Relaxed point defects in Na2PSe3 (P-1)

Each is one defect in a periodic cell, named by the atoms that it adds and removes. Nearby atoms may have rearranged, and its site needn't be the most stable one. Unless it was free, the lattice is the bulk crystal's, which may come from another functional.

Se in place of one Na atom (Na15P8Se25, charge -3), loosely relaxed in r2SCAN+rVV10:
48
Lattice="-1.9241 7.8806 -6.679 -9.4842 -1.8243 6.6776 -1.4612 10.2896 6.679" pbc="T T T"
Na -4.526 8.124 -3.278
Se -2.545 4.333 -1.808
Se -6.011 6.272 -1.543
Se -2.224 7.916 -1.511
Se -6.039 10.473 -1.414
P -2.652 6.043 -0.457
P -10.276 6.069 -0.413
Na -7.556 8.285 0.006
P -6.25 12.199 -0.05
Na -3.57 9.959 0.113
Na -3.338 14.262 0.182
P -4.805 6.116 0.293
Se -5.133 4.224 1.309
Se -1.364 5.922 1.34
Se -1.294 1.932 1.37
Se -8.978 6.102 1.513
Se -8.851 10.41 1.531
Se -4.89 7.823 1.625
Se -4.735 16.522 1.567
Se -4.963 12.003 1.762
Se -8.302 13.939 2.15
Na -10.397 4.371 3.21
Na -3.231 4.659 3.303
Na -6.611 10.099 3.283
Na -2.37 11.951 3.355
Na -10.138 12.111 3.488
Se -7.458 5.727 3.838
Se -7.944 3.456 4.196
Se -8.052 -0.046 4.975
Se -11.634 14.487 5.049
Se -3.835 10.215 5.145
Se -11.469 10.233 5.239
Se -7.801 12.062 5.161
Se -7.742 8.421 5.34
Se -3.922 6.165 5.534
Na -8.99 6.066 6.387
P -8.035 10.3 6.449
Na -9.286 2.144 6.463
Na -5.236 12.468 6.476
Na -9.186 14.179 6.784
P -2.514 10.357 6.907
Na -5.399 8.164 6.99
P -10.223 10.254 7.066
P -6.525 4.501 7.195
Se -10.48 8.356 8.152
Se -6.846 10.472 8.309
Se -10.368 12.013 8.423
Na -8.145 8.302 9.853

Se in place of one Na atom (Na15P8Se25, charge +2, atomic moments summing to 0.7 μB), loosely relaxed in r2SCAN+rVV10:
48
Lattice="-1.9241 7.8806 -6.679 -9.4842 -1.8243 6.6776 -1.4612 10.2896 6.679" pbc="T T T"
Na -4.743 7.913 -3.361
Se -2.293 7.93 -1.711
Se -6.273 10.418 -1.682
Se -2.336 4.312 -1.623
Se -5.983 6.04 -1.55
P -2.607 6.138 -0.485
P -6.313 12.162 -0.379
P -10.301 6.023 -0.338
Na -3.734 2.121 -0.098
Na -7.49 8.196 -0.106
Na -3.708 9.951 -0.1
Na -3.497 14.272 -0.037
P -4.764 6.101 0.257
Se -1.319 6.38 1.334
Se -4.972 4.258 1.421
Se -5.068 12.108 1.422
Se -9.049 6.074 1.463
Se -4.96 7.872 1.523
Se -8.844 10.328 1.475
Se -1.277 1.787 1.595
Se -4.795 16.354 1.563
Se -8.426 13.917 1.896
Na -10.458 4.229 3.143
Na -6.414 10.168 3.095
Na -2.743 4.378 3.249
Na -6.315 5.969 3.314
Na -2.436 12.05 3.514
Na -10.11 12.103 3.486
Se -8.082 -0.06 5.126
Se -7.711 11.844 5.112
Se -11.562 14.5 5.12
Se -4.09 6.121 5.165
Se -11.467 10.195 5.162
Se -3.773 10.209 5.232
Se -8.029 8.278 5.309
Se -7.918 4.675 5.463
P -8.141 10.211 6.471
Na -9.414 2.055 6.705
Se -9.253 6.497 6.735
Na -9.029 14.135 6.695
Na -5.349 8.153 6.815
P -10.332 10.255 7.015
P -2.53 10.27 7.045
P -6.48 4.348 7.199
Se -10.651 8.37 8.165
Se -6.958 10.283 8.275
Se -10.534 11.981 8.307
Na -8.293 8.371 9.958

Se in place of one Na atom (Na15P8Se25, charge -2, atomic moments summing to 0.6 μB), loosely relaxed in r2SCAN+rVV10:
48
Lattice="-1.9241 7.8806 -6.679 -9.4842 -1.8243 6.6776 -1.4612 10.2896 6.679" pbc="T T T"
Na -4.511 8.099 -3.251
Se -2.43 4.348 -1.771
Se -5.962 6.219 -1.552
Se -2.178 7.937 -1.501
Se -6.102 10.478 -1.465
P -10.328 6.058 -0.462
P -2.598 6.069 -0.433
P -6.305 12.2 -0.088
Na -7.507 8.286 -0.042
Na -3.596 9.969 0.078
Na -3.41 14.234 0.132
P -4.77 6.125 0.297
Se -9.04 6.101 1.33
Se -1.287 1.907 1.412
Se -5.091 4.251 1.351
Se -1.318 5.971 1.37
Se -8.822 10.36 1.548
Se -4.898 7.843 1.61
Se -4.742 16.495 1.556
Se -4.978 12.036 1.694
Se -8.325 13.915 2.157
Na -10.43 4.419 3.154
Na -3.098 4.62 3.31
Na -6.573 10.115 3.278
Na -2.419 11.98 3.345
Na -10.122 12.065 3.484
Se -7.483 5.658 3.957
Se -7.955 3.46 4.202
Se -8.08 -0.054 4.967
Se -11.647 14.492 5.036
Se -11.461 10.211 5.222
Se -3.832 10.224 5.16
Se -7.788 12.051 5.156
Se -7.705 8.447 5.372
Se -4.028 6.156 5.457
P -8.036 10.312 6.463
Na -5.231 12.492 6.48
Na -9.27 2.108 6.566
Na -9.01 6.211 6.623
Na -9.125 14.163 6.731
P -2.541 10.351 6.928
Na -5.398 8.148 7.034
P -10.231 10.243 7.049
P -6.567 4.466 7.216
Se -10.506 8.378 8.173
Se -6.859 10.484 8.317
Se -10.407 12.008 8.352
Na -8.135 8.309 9.853

Se in place of one P atom (Na16P7Se25, charge +1), loosely relaxed in r2SCAN+rVV10:
48
Lattice="-1.9241 7.8806 -6.679 -9.4842 -1.8243 6.6776 -1.4612 10.2896 6.679" pbc="T T T"
Na -4.423 8.162 -3.23
Se -1.854 8.084 -1.768
Se -2.221 4.434 -1.637
Se -6.131 10.332 -1.648
P -2.263 6.311 -0.568
Se -5.548 4.531 -0.371
P -10.349 6.121 -0.396
Se -4.676 6.816 -0.355
P -6.281 12.128 -0.38
Na -3.601 10.038 -0.097
Na -3.549 14.289 -0.012
Na -3.797 2.157 0.092
Na -7.575 8.356 0.058
Se -9.112 6.166 1.411
Se -1.401 6.318 1.417
Se -5.033 12.16 1.414
Se -1.223 1.956 1.543
Se -4.843 16.497 1.546
Se -4.904 7.891 1.646
Se -8.798 10.403 1.596
Se -5.521 3.82 1.836
Na -2.944 4.362 2.991
Na -10.401 4.225 3.069
Na -6.461 10.535 3.278
Na -6.439 6.065 3.373
Na -2.363 11.832 3.381
Na -10.12 12.24 3.413
Se -7.892 8.596 4.947
Se -8.041 0.01 5.063
Se -4.05 6.047 5.087
Se -11.502 10.349 5.147
Se -11.716 14.579 5.078
Se -7.72 4.228 5.209
Se -3.852 10.376 5.243
Se -7.857 12.147 5.249
P -8.137 10.255 6.351
Na -9.021 6.471 6.579
Na -5.367 8.173 6.616
Na -9.289 2.172 6.679
Na -9.576 14.003 6.932
P -6.515 4.286 7.026
P -10.33 10.241 6.986
P -2.566 10.413 7.022
Se -10.633 8.355 8.056
Se -6.908 10.204 8.148
Se -6.654 6.105 8.247
Se -10.603 11.905 8.389
Na -8.392 8.388 9.818

Se in place of one P atom (Na16P7Se25, charge +3), loosely relaxed in r2SCAN+rVV10:
48
Lattice="-1.9241 7.8806 -6.679 -9.4842 -1.8243 6.6776 -1.4612 10.2896 6.679" pbc="T T T"
Na -4.585 7.609 -3.467
Se -2.248 7.906 -1.724
Se -2.505 4.332 -1.536
P -6.495 12.365 -0.522
P -10.22 6.072 -0.434
P -2.479 6.187 -0.405
Na -3.428 10.064 -0.258
Na -3.466 14.281 -0.348
Se -4.844 6.4 0.13
Na -7.628 8.357 0.251
Se -5.053 3.894 1.108
Se -5.056 12.074 1.052
Se -4.759 16.274 1.282
Se -9.019 5.997 1.415
Se -1.42 6.303 1.461
Se -1.193 1.695 1.587
Se -4.957 8.131 1.587
Se -8.799 10.562 1.574
Se -6.101 3.245 3.017
Na -10.569 4.139 3.077
Na -2.589 4.261 3.088
Na -6.416 10.646 3.197
Na -6.687 6.34 3.464
Na -2.172 12.235 3.453
Na -9.92 12.405 3.47
Se -4.535 2.601 4.776
Se -4.147 6.15 4.843
Se -7.9 8.696 4.877
Se -11.542 14.632 4.908
Se -3.574 10.275 5.01
Se -11.347 10.375 4.988
Se -7.913 0.062 5.165
Se -7.608 12.245 5.219
Se -8.054 4.398 5.318
P -8.048 10.358 6.276
Na -5.343 8.273 6.439
Na -4.97 12.151 6.541
Na -9.274 6.665 6.565
Na -9.262 14.177 6.568
Na -9.385 2.107 6.798
P -2.452 10.272 6.902
P -10.26 10.387 6.894
P -6.687 4.459 7.011
Se -10.668 8.602 8.085
Se -6.815 10.251 8.079
Se -10.518 12.173 8.135
Se -6.687 6.294 8.171
Na -8.391 8.562 9.743

Se in place of one P atom (Na16P7Se25, charge -1), relaxed in r2SCAN+rVV10:
48
Lattice="-1.9241 7.8806 -6.679 -9.4842 -1.8243 6.6776 -1.4612 10.2896 6.679" pbc="T T T"
Na -4.599 7.804 -3.201
Se -6.248 5.906 -1.944
Se -2.273 4.236 -1.575
Se -2.215 7.866 -1.483
Se -6.02 10.327 -1.518
P -10.357 6.05 -0.375
P -2.497 6.026 -0.322
P -6.267 12.135 -0.302
Na -7.407 8.145 -0.087
Na -3.813 2.177 -0.046
Na -3.48 14.266 -0.043
Na -3.627 9.91 0.197
Se -4.986 6.13 0.336
Se -9.111 6.048 1.431
Se -1.307 6.052 1.533
Se -8.76 10.281 1.501
Se -5.092 12.237 1.543
Se -4.813 16.357 1.508
Se -1.311 1.784 1.631
Se -5.25 4.102 1.595
Se -4.971 8.065 1.99
Na -10.499 4.253 3.225
Na -2.879 4.267 3.202
Na -6.433 10.233 3.221
Na -6.378 6.059 3.445
Na -10.083 12.061 3.408
Na -2.381 12.112 3.41
Se -11.687 14.559 5.036
Se -7.908 8.488 5.089
Se -7.756 12.091 5.099
Se -8.103 -0.001 5.156
Se -7.744 4.222 5.209
Se -4.058 6.051 5.159
Se -11.504 10.262 5.2
Se -3.787 10.29 5.204
P -8.09 10.297 6.306
Na -9.093 14.237 6.555
Na -9.203 6.39 6.68
Na -5.411 8.144 6.722
Na -9.344 2.058 6.775
P -6.531 4.24 7.036
P -10.261 10.314 7.005
P -2.573 10.307 7.028
Se -6.89 10.316 8.129
Se -10.559 8.506 8.206
Se -10.461 12.121 8.229
Se -6.72 6.011 8.316
Na -8.222 8.488 9.941

Se in place of one P atom (Na16P7Se25, charge -3), loosely relaxed in r2SCAN+rVV10:
48
Lattice="-1.9241 7.8806 -6.679 -9.4842 -1.8243 6.6776 -1.4612 10.2896 6.679" pbc="T T T"
Na -4.388 7.698 -3.016
Se -6.33 5.985 -2.057
Se -1.956 4.179 -1.71
Se -5.849 10.347 -1.526
Se -2.075 7.767 -1.342
Na -7.616 8.13 -0.514
P -6.175 12.104 -0.259
Na -3.854 2.488 -0.178
P -2.486 5.839 -0.198
Na -3.464 14.262 -0.083
Na -3.57 9.7 0.304
Se -5.466 6.597 0.577
Se -9.178 6.036 1.286
Se -8.595 10.129 1.441
Se -5.536 4.374 1.508
Se -4.801 16.34 1.515
Se -1.43 1.773 1.613
Se -5.019 12.205 1.596
Se -4.499 8.044 2.478
Na -3.138 4.772 2.918
Na -10.471 4.345 3.243
Na -6.327 10.063 3.235
Na -10.107 11.81 3.318
Na -2.568 12.169 3.352
Na -6.451 6.229 3.506
Se -11.83 14.559 4.921
Se -7.777 12.012 4.994
Se -8.3 -0.026 5.053
Se -4.089 6.059 5.229
Se -7.922 8.396 5.208
Se -11.522 10.196 5.232
Se -3.911 10.237 5.218
Se -7.64 4.206 5.261
P -11.95 16.316 6.226
P -8.09 10.289 6.308
Na -9.123 14.319 6.312
Na -9.266 1.987 6.801
Na -9.182 6.289 6.862
Na -5.439 8.115 6.851
P -10.257 10.321 7.005
P -2.675 10.301 7.016
P -6.425 4.168 7.075
Se -6.88 10.399 8.107
Se -10.453 12.169 8.156
Se -10.447 4.084 8.265
Se -10.542 8.548 8.258
Se -6.615 5.888 8.437
Na -8.221 8.528 9.916

Se in place of one P atom (Na16P7Se25, charge +2, atomic moments summing to 0.6 μB), relaxed in r2SCAN+rVV10:
48
Lattice="-1.9241 7.8806 -6.679 -9.4842 -1.8243 6.6776 -1.4612 10.2896 6.679" pbc="T T T"
Na -4.448 8.047 -3.287
Se -1.966 8.062 -1.773
Se -2.433 4.449 -1.683
Se -6.139 10.363 -1.701
P -2.37 6.302 -0.558
P -10.327 6.094 -0.449
P -6.29 12.163 -0.403
Se -4.73 6.748 -0.139
Na -3.553 10.062 -0.144
Na -3.679 1.995 -0.009
Na -7.58 8.372 0.039
Na -3.51 14.291 -0.029
Se -5.425 4.3 0.147
Se -9.032 6.087 1.325
Se -1.383 6.272 1.361
Se -5.042 12.139 1.378
Se -1.217 1.906 1.509
Se -8.846 10.429 1.534
Se -4.782 16.456 1.512
Se -4.818 8.01 1.755
Se -5.785 3.764 2.325
Na -2.882 4.397 3.039
Na -10.377 4.228 3.076
Na -6.491 10.528 3.226
Na -2.377 11.908 3.374
Na -10.057 12.293 3.41
Na -6.475 6.38 3.53
Se -7.911 8.639 4.94
Se -8.035 0.008 5.042
Se -11.753 14.578 4.973
Se -7.69 4.233 5.097
Se -4.023 6.08 5.09
Se -11.443 10.4 5.141
Se -3.789 10.275 5.17
Se -7.768 12.174 5.306
P -8.107 10.266 6.379
Na -9.097 6.492 6.523
Na -9.358 2.151 6.599
Na -5.326 8.191 6.633
Na -9.638 13.967 6.713
P -6.531 4.301 6.971
P -10.302 10.271 6.995
P -2.533 10.365 6.977
Se -10.64 8.396 8.061
Se -6.707 6.128 8.155
Se -6.863 10.202 8.165
Se -10.524 11.953 8.382
Na -8.401 8.413 9.795

Se in place of one P atom (Na16P7Se25, charge -2, atomic moments summing to 0.6 μB), relaxed in r2SCAN+rVV10:
48
Lattice="-1.9241 7.8806 -6.679 -9.4842 -1.8243 6.6776 -1.4612 10.2896 6.679" pbc="T T T"
Na -4.455 7.772 -3.117
Se -6.254 5.957 -2.037
Se -2.178 4.253 -1.675
Se -5.89 10.325 -1.484
Se -2.098 7.878 -1.435
P -10.431 6.069 -0.445
Na -7.542 8.104 -0.424
P -2.521 6 -0.302
P -6.212 12.107 -0.241
Na -3.87 2.343 -0.13
Na -3.45 14.283 -0.064
Na -3.564 9.815 0.289
Se -5.266 6.393 0.528
Se -9.131 6.073 1.316
Se -8.681 10.14 1.444
Se -1.189 5.969 1.547
Se -4.784 16.375 1.501
Se -1.382 1.803 1.591
Se -5.429 4.23 1.566
Se -5.064 12.206 1.617
Se -4.556 8.01 2.345
Na -3.046 4.444 3.112
Na -10.467 4.332 3.214
Na -6.369 10.054 3.207
Na -10.161 11.851 3.318
Na -2.515 12.176 3.355
Na -6.403 6.15 3.527
Se -7.796 12.015 4.989
Se -11.761 14.59 4.952
Se -8.237 0.017 5.065
Se -4.072 6.049 5.243
Se -7.9 8.404 5.189
Se -3.864 10.282 5.196
Se -7.684 4.203 5.254
Se -11.528 10.201 5.251
P -8.088 10.289 6.296
Na -9.088 14.292 6.367
Na -9.354 2.046 6.753
Na -9.198 6.314 6.825
Na -5.432 8.12 6.863
P -10.247 10.314 7.021
P -2.63 10.325 6.997
P -6.475 4.168 7.078
Se -6.876 10.406 8.101
Se -10.441 12.161 8.18
Se -10.524 8.536 8.267
Se -6.676 5.896 8.423
Na -8.181 8.538 9.928

One interstitial Na atom (Na33P16Se48, charge +1), relaxed in r2SCAN+rVV10:
97
Lattice="-3.5486 -3.648 13.3573 -8.0231 -12.1139 -0.0014 13.6456 -1.8234 6.6808" pbc="T T T"
Se -5.708 -12.079 1.546
Se -1.716 -6.041 1.488
Na -3.077 -7.895 3.232
Na 0.943 -1.899 3.273
Na -2.931 -12.168 3.438
Na 1.022 -6.087 3.44
Se -4.5 -9.747 5.078
Se 3.189 -9.667 5.067
Se -4.389 -6.105 5.123
Se -0.489 -3.632 5.096
Se 7.242 -3.628 5.093
Se -8.4 -12.133 5.171
Se -0.646 -12.14 5.159
Se -0.396 -7.898 5.186
Se 3.335 -6.064 5.166
Se 3.642 -1.833 5.195
P -4.716 -7.91 6.302
P 2.999 -7.887 6.328
P -0.683 -1.855 6.35
P 7.043 -1.841 6.34
Na 5.696 -9.958 6.628
Na -1.877 -5.743 6.633
Na 5.843 -5.736 6.633
Na -5.863 -11.865 6.717
Na 1.817 -11.755 6.651
Na -1.984 -10.061 6.704
Na 2.013 -3.969 6.725
Na 9.735 -3.962 6.724
P -3.166 -13.935 7.024
P 0.814 -7.865 7.015
P 8.538 -7.848 7.007
P 4.55 -13.91 7.054
Se -3.502 -7.909 8.113
Se -7.502 -13.934 8.176
Se 0.229 -13.919 8.167
Se 0.479 -9.679 8.195
Se 8.23 -9.684 8.184
Se 4.216 -7.881 8.157
Se 4.522 -3.641 8.192
Se 12.245 -3.599 8.237
Se -3.36 -12.152 8.28
Se 4.333 -12.069 8.27
Se 0.617 -6.078 8.263
Se 8.343 -6.071 8.262
Na -4.894 -9.711 9.914
Na 2.763 -9.648 9.919
Na -0.885 -3.655 9.928
Na 6.833 -3.607 9.92
Na 6.737 -11.818 10.017
Na -4.747 -13.978 10.126
Na 2.906 -13.914 10.122
Na -0.746 -7.883 10.117
Na 6.911 -7.806 10.086
Se 5.448 -5.442 11.749
Se -6.275 -11.497 11.757
Se 1.424 -11.488 11.762
Se 5.54 -9.736 11.814
Se -6.135 -7.895 11.841
Se 1.553 -7.881 11.843
Se -2.236 -5.426 11.839
Se -2.438 -13.955 11.851
Se -10.134 -13.94 11.858
Se -2.162 -9.691 11.872
Se 1.852 -3.674 11.881
Se 9.572 -3.659 11.869
P -6.465 -9.716 13.014
P 1.232 -9.704 13.017
P 5.259 -3.664 13.017
P -2.448 -3.625 13.044
Na -7.6 -13.612 13.31
Na 0.061 -13.616 13.333
Na -3.639 -7.567 13.347
Na 4.049 -7.545 13.292
Na 3.882 -11.855 13.404
Na -3.779 -11.847 13.384
Na 0.26 -5.804 13.428
Na 7.949 -5.783 13.367
P -4.947 -15.759 13.699
P 2.749 -15.749 13.699
P -0.951 -9.684 13.7
P 6.758 -9.728 13.671
Se -1.553 -15.772 14.842
Se 2.455 -9.675 14.836
Se -1.28 -11.506 14.865
Se 6.421 -11.53 14.851
Se 6.546 -7.927 14.876
Se 2.756 -5.468 14.874
Se 10.444 -5.457 14.873
Se -5.139 -13.975 14.954
Se 2.559 -13.969 14.957
Se -1.14 -7.906 14.968
Na 1.031 -11.487 16.586
Na 5.057 -5.47 16.598
Na 1.179 -15.754 16.797
Na 5.196 -9.7 16.782
Se 3.787 -11.53 18.536
Se 7.813 -5.445 18.6

One Na vacancy (Na31P16Se48, charge -1), relaxed in r2SCAN+rVV10:
95
Lattice="-3.5486 -3.648 13.3573 -8.0231 -12.1139 -0.0014 13.6456 -1.8234 6.6808" pbc="T T T"
Se -5.714 -12.091 1.456
Se -1.709 -6.05 1.493
Na -3.102 -7.945 3.236
Na 0.951 -1.781 3.25
Na 1.031 -6.061 3.432
Se -0.73 -12.151 5.129
Se -4.48 -9.665 5.102
Se 3.216 -9.686 5.084
Se -0.478 -3.613 5.076
Se 7.257 -3.64 5.106
Se -8.383 -12.122 5.156
Se -0.372 -7.888 5.183
Se -4.356 -6.07 5.155
Se 3.353 -6.081 5.159
Se 3.665 -1.804 5.171
P -4.695 -7.894 6.332
P 3.02 -7.898 6.334
P -0.677 -1.829 6.331
P 7.018 -1.821 6.326
Na -5.837 -11.791 6.613
Na 1.777 -11.817 6.602
Na -1.858 -5.741 6.633
Na 5.856 -5.717 6.647
Na -2.027 -10.082 6.682
Na 5.716 -10.029 6.702
Na 9.716 -3.955 6.713
Na 2.047 -3.93 6.678
P -3.198 -13.943 6.994
P 4.535 -13.927 7.004
P 0.833 -7.864 7.01
P 8.544 -7.86 7.021
Se -7.491 -13.916 8.154
Se 0.216 -13.939 8.174
Se 4.31 -12.131 8.241
Se 0.499 -9.68 8.184
Se 8.212 -9.676 8.195
Se -3.482 -7.859 8.169
Se 4.236 -7.88 8.159
Se 0.646 -6.068 8.249
Se 4.516 -3.65 8.2
Se 12.241 -3.63 8.193
Se -3.395 -12.166 8.288
Se 8.348 -6.075 8.269
Na -4.877 -9.713 9.905
Na 2.818 -9.704 9.913
Na -0.85 -3.634 9.933
Na 6.812 -3.627 9.923
Na -4.738 -13.984 10.129
Na 2.939 -13.946 10.083
Na -0.746 -7.871 10.104
Na 6.972 -7.868 10.128
Se -2.426 -13.962 11.85
Se -10.144 -13.941 11.827
Se -6.28 -11.501 11.767
Se 1.444 -11.509 11.77
Se -6.132 -7.9 11.842
Se 1.571 -7.901 11.845
Se -2.257 -5.443 11.762
Se 5.472 -5.444 11.775
Se -2.151 -9.718 11.865
Se 5.544 -9.684 11.885
Se 9.571 -3.655 11.866
Se 1.862 -3.641 11.892
P -6.464 -9.718 13.018
P 1.246 -9.719 13.018
P 5.242 -3.661 13.04
P -2.452 -3.647 13.013
Na 0.059 -13.627 13.324
Na -3.624 -7.56 13.321
Na -7.621 -13.635 13.372
Na -3.787 -11.883 13.385
Na 3.941 -11.844 13.388
Na 4.063 -7.499 13.357
Na 0.263 -5.759 13.424
Na 7.944 -5.793 13.398
P 2.762 -15.745 13.687
P -0.941 -9.694 13.693
P 6.773 -9.678 13.706
P -4.964 -15.733 13.755
Se 2.457 -9.699 14.845
Se -1.528 -15.759 14.852
Se 2.56 -13.959 14.939
Se -1.272 -11.512 14.868
Se 6.437 -11.504 14.875
Se -1.133 -7.909 14.944
Se 2.72 -5.424 14.908
Se 10.469 -5.449 14.866
Se -5.123 -13.943 14.964
Se 6.571 -7.898 14.962
Na 1.05 -11.529 16.596
Na 4.992 -5.417 16.6
Na 1.182 -15.772 16.782
Na 5.192 -9.686 16.802
Se 3.784 -11.53 18.548
Se 7.798 -5.491 18.537
